Relaxed surfaces of Zn2Si2SbAs3 (C2)

Miller indices refer to the conventional cell with roughly a = 12.6 Å, b = 5.8 Å, c = 5.8 Å, beta = 116.5°. A slab's termination, or an adsorbate's site, needn't be the most stable one. Unless it was free, the lattice is the bulk crystal's, which may come from another functional.

A (001) slab (18 As, 6 Sb, 12 Si and 12 Zn atoms), relaxed in r2SCAN:
48
Lattice="5.7096 0 0 0 12.4981 0 0 0 29.6627" pbc="T T F"
Sb 1.09 12 7.226
Zn 0.424 1.811 8.239
As 4.781 10.444 8.273
Zn 3.253 6.019 8.404
As 1.505 4.064 8.495
Si 2.966 11.944 9.087
Si 5.524 5.684 9.192
As 1.4 7.447 9.534
As 4.166 1.444 9.648
Si 0.303 9.555 10.148
Si 2.888 3.313 10.367
As 1.651 11.309 10.975
As 4.327 5.022 11.137
Zn 5.663 0.594 11.485
Zn 2.739 6.87 11.547
Sb 4.434 8.821 12.095
Sb 1.465 2.554 12.328
Zn 2.946 10.782 12.966
Zn 0.001 4.546 13.098
As 4.407 0.146 13.6
As 1.517 6.388 13.655
Si 0.105 8.21 14.196
Si 3.011 1.952 14.284
As 1.416 10.111 14.747
As 4.271 3.865 14.916
Si 0.156 12.025 15.379
Si 2.96 5.766 15.467
As 4.372 7.588 16.008
As 1.552 1.333 16.063
Zn 2.855 9.431 16.564
Zn 0.091 3.195 16.697
Sb 4.319 11.423 17.335
Sb 1.579 5.155 17.568
Zn 5.593 7.107 18.116
Zn 2.808 0.884 18.178
As 1.472 8.955 18.526
As 4.506 2.667 18.687
Si 0.033 10.664 19.295
Si 3.157 4.422 19.514
As 1.311 0.034 20.015
As 4.254 6.53 20.129
Si 2.669 8.293 20.47
Si 0.112 2.033 20.576
As 4.36 9.913 21.167
Zn 0.398 7.958 21.259
As 1.926 3.533 21.389
Zn 3.279 12.165 21.424
Sb 3.945 1.977 22.437

A (001) slab (9 As, 3 Sb, 6 Si and 6 Zn atoms), relaxed in r2SCAN with the first 10 atoms held:
24
Lattice="5.7096 0 0 2.8548 6.2491 0 0 0 28.9821" pbc="T T F"
Sb 1.545 2.576 11.587
Zn 5.712 4.55 12.268
As 4.374 0.131 12.941
Si 3.003 1.969 13.59
As 4.313 3.864 14.151
Si 3.003 5.759 14.711
As 1.52 1.348 15.36
Zn 5.712 3.178 16.034
Sb 7.254 5.152 16.715
Zn 2.857 0.877 17.395
As 7.472 4.006 7.696
Zn 5.931 2.264 7.943
Si 5.674 5.624 8.193
As 4.184 1.2 9.08
Si 3.02 3.245 9.595
As 4.443 5.029 10.223
Zn 5.734 0.554 10.896
As 4.416 2.697 18.015
Si 3.034 4.489 18.692
As 1.404 0.174 19.336
Si 5.741 2.117 19.906
As 1.723 3.758 20.565
Zn 6.186 6.014 20.807
Sb 3.96 2.11 21.809

A (11-1) slab (9 As, 3 Sb, 6 Si and 6 Zn atoms), relaxed in r2SCAN with the first 8 atoms held:
24
Lattice="6.8703 0 0 -2.1547 6.5796 0 0 0 24.5278" pbc="T T F"
Sb 0.671 0.809 11.248
Si 0.725 3.36 11.224
As 2.993 4.05 11.187
Zn 2.951 6.493 11.221
Zn 4.198 3.201 13.137
As -0.377 4.114 13.198
As 4.071 0.73 13.311
Si -0.325 6.501 13.341
As 0.677 0.725 6.792
Sb 3.214 4.062 7.005
Zn 0.9 2.95 7.667
Si 3.495 6.518 7.697
Zn -0.454 6.539 8.958
As 4.055 0.831 9.148
Si 4.149 3.23 9.256
As -0.482 4.072 9.302
As 0.652 0.725 15.244
Si 5.258 0.005 15.268
Sb 2.98 4.032 15.322
Zn 0.485 3.18 15.355
Si 4.694 3.052 16.888
Zn -0.015 6.217 16.852
As 4.37 0.747 17.318
As -0.24 3.914 17.658

A (30-1) slab (18 As, 6 Sb, 12 Si and 12 Zn atoms), relaxed in r2SCAN:
48
Lattice="5.7096 0 0 0 16.1054 0 0 0 24.4224" pbc="T T F"
Sb 4.472 5.977 6.88
As 4.353 2.028 6.967
As 4.097 14.128 7.022
As 4.31 9.835 7.268
Zn 5.279 12.106 7.574
Zn 5.426 16.036 7.698
Si 5.451 3.813 7.775
Si 5.631 8.021 7.867
Zn 2.993 1.857 9.065
Si 3.151 14.072 9.131
Zn 2.993 5.817 9.171
Sb 1.613 12.009 9.159
As 1.53 3.863 9.287
As 1.72 7.935 9.262
Si 3.051 9.926 9.259
As 1.618 15.92 9.274
Zn 0.031 7.885 11.124
Sb 4.469 1.838 11.239
As 4.478 5.769 11.181
As 4.396 9.925 11.201
As 4.441 13.99 11.169
Si 0.243 15.849 11.234
Si 0.26 3.913 11.296
Zn 0.112 11.935 11.291
Si 3.115 5.774 13.127
Zn 2.967 13.858 13.131
As 1.624 3.918 13.241
Sb 1.614 7.849 13.184
Si 3.097 9.944 13.188
As 1.541 15.868 13.221
Zn 2.886 1.803 13.298
As 1.586 11.803 13.253
As 4.385 5.824 15.135
As 4.473 9.872 15.149
As 4.575 1.752 15.16
Si 0.196 15.866 15.164
Zn 0.138 3.871 15.252
Si 0.296 11.721 15.291
Sb 4.468 13.783 15.264
Zn 0.138 7.83 15.357
Si 2.776 1.666 16.556
Si 2.596 5.874 16.647
Zn 2.571 9.756 16.724
Zn 2.424 13.686 16.848
As 1.455 15.958 17.155
As 1.242 11.664 17.401
Sb 1.617 3.71 17.543
As 1.498 7.66 17.456

A (10-1) slab (12 As, 4 Sb, 8 Si and 8 Zn atoms), relaxed in r2SCAN with the first 16 atoms held:
32
Lattice="5.7096 0 0 0 11.1688 0 0 0 27.1139" pbc="T T F"
As 4.374 2.794 11.286
Sb 1.545 0 11.367
As 1.458 5.584 11.367
As 4.374 8.375 11.448
Zn 2.857 4.11 12.725
Si 0.148 7.011 12.735
Zn 0.002 1.441 12.878
Si 3.003 9.71 12.868
Sb 4.399 5.552 14.236
As 1.52 8.346 14.155
As 4.313 11.136 14.236
As 1.52 2.758 14.317
Si 3.003 1.394 15.604
Zn 0.002 9.662 15.594
Si 0.148 4.092 15.737
Zn 2.857 6.993 15.747
Zn 5.617 1.628 8.183
As 3.842 0.141 8.288
As 1.504 3.291 8.581
Si 2.866 1.653 9.856
Zn 5.189 10.264 10.045
Si 5.566 4.442 10.051
Zn 3.701 6.123 10.354
As 4.542 2.584 17.033
As 1.403 5.461 17.12
As 4.595 8.242 17.118
Sb 1.481 0.042 17.313
Zn 3.298 4.345 18.13
Si 2.735 9.132 18.052
Si 0.068 6.79 18.568
As 1.916 7.842 19.829
Sb 3.862 5.936 20.137
